Relaxed point defects in WNa2O4 (Fd-3m)

Each is one defect in a periodic cell, named by the atoms that it adds and removes. Nearby atoms may have rearranged, and its site needn't be the most stable one. Unless it was free, the lattice is the bulk crystal's, which may come from another functional.

One O vacancy (Na24O47W12), relaxed in r2SCAN:
83
Lattice="9.0887 4.5444 -4.5444 13.6331 0 -13.6331 13.6331 18.1775 -13.6331" pbc="T T T"
O 33.978 20.327 -29.65
Na 31.802 18.179 -27.266
O 31.707 20.554 -27.337
O 29.48 18.227 -27.217
W 28.153 19.064 -26.38
O 27.316 18.227 -25.052
Na 27.262 15.884 -24.985
O 27.155 11.469 -22.805
O 25.1 13.536 -22.816
O 27.195 20.554 -22.825
Na 25.006 15.904 -22.733
Na 27.266 18.179 -22.731
O 24.876 18.277 -22.606
W 23.869 10.226 -21.577
W 23.843 19.303 -21.578
O 22.831 9.202 -20.551
O 22.81 18.261 -20.552
O 24.882 20.327 -20.554
O 24.897 11.257 -20.545
Na 22.821 15.903 -20.454
Na 20.458 9.101 -20.441
O 20.554 11.48 -20.345
O 22.618 13.56 -20.344
W 21.575 12.528 -19.324
O 22.605 11.498 -18.294
O 20.556 13.56 -18.282
O 22.609 20.525 -18.29
Na 20.428 6.832 -18.187
O 20.348 9.202 -18.069
O 18.289 11.253 -18.059
Na 20.445 15.903 -18.078
O 20.348 18.261 -18.089
W 19.321 19.303 -17.056
W 19.322 10.226 -17.031
O 18.294 9.189 -16.004
O 20.355 11.257 -16.002
O 18.293 18.277 -16.023
Na 20.423 4.532 -15.896
Na 18.19 6.808 -15.89
Na 15.919 9.081 -15.909
Na 18.166 15.904 -15.893
O 18.054 4.422 -15.767
O 16.041 11.462 -15.806
O 18.083 13.536 -15.799
W 17.061 12.497 -14.771
W 17.027 3.397 -14.731
O 16.012 4.445 -13.698
O 18.094 11.469 -13.745
O 16.021 13.516 -13.74
O 13.686 2.218 -13.58
Na 13.637 4.545 -13.63
Na 15.903 6.843 -13.627
O 13.714 11.262 -13.552
Na 13.641 13.636 -13.625
Na 15.914 15.884 -13.637
O 15.79 9.214 -13.54
W 14.753 10.238 -12.513
O 13.726 9.214 -11.476
O 15.778 11.274 -11.488
Na 13.639 6.843 -11.364
O 11.487 2.375 -11.258
O 13.568 4.445 -11.254
Na 11.357 9.081 -11.348
O 11.46 11.462 -11.225
O 13.526 13.516 -11.246
W 12.535 3.397 -10.239
W 12.495 12.497 -10.205
O 11.499 4.422 -9.213
Na 9.099 4.542 -9.092
Na 11.376 6.808 -9.077
O 9.189 2.16 -8.978
O 11.262 9.189 -8.972
O 9.208 11.253 -8.977
Na 6.827 0.142 -6.806
Na 11.37 4.532 -6.843
Na 9.079 6.832 -6.838
O 6.948 2.452 -6.685
O 8.99 4.459 -6.748
W 7.989 3.468 -5.644
O 6.885 4.459 -4.643
Na 4.541 4.542 -4.534
O 4.655 2.16 -4.444
O 2.375 2.375 -2.146
